Relaxed structures from a DFT study of gaseous Mg(OH)(OMe); name: hydroxo(methoxo)magnesium

They can include metastable forms and fragments. An ion may have rearranged or come apart. Learned potentials proposed many of the starting structures.

The neutral form of Mg(OH)(OMe) (1 C, 4 H, 1 Mg and 2 O atoms, singlet), relaxed in ωB97X-D3(BJ):
8
pbc="F F F"
Mg 0.217 0.848 -1.077
O 0.416 1.895 -2.483
H 0.734 2.546 -3.095
C -0.28 -1.08 1.358
O -0.023 -0.217 0.305
H 0.538 -1.801 1.496
H -1.201 -1.656 1.192
H -0.4 -0.534 2.304

The cation of Mg(OH)(OMe) (1 C, 4 H, 1 Mg and 2 O atoms, charge +1, doublet), relaxed in ωB97X-D3(BJ):
8
pbc="F F F"
Mg -0.055 -1.069 1.008
O 0.148 -2.514 1.915
H 0.233 -3.311 2.426
C -0.03 1.359 -1.132
O -0.236 0.568 -0.058
H 0.403 2.317 -0.759
H 0.557 0.91 -1.933
H -1.02 1.741 -1.468

The anion of Mg(OH)(OMe) (1 C, 4 H, 1 Mg and 2 O atoms, charge -1, doublet), relaxed in ωB97X-D3(BJ):
8
pbc="F F F"
Mg 0.763 0.785 -0.952
O 0.218 1.826 -2.414
H 0.879 2.298 -2.922
C -0.368 -0.993 1.274
O -0.361 -0.193 0.157
H 0.637 -1.148 1.712
H -0.772 -2.002 1.062
H -0.997 -0.573 2.083
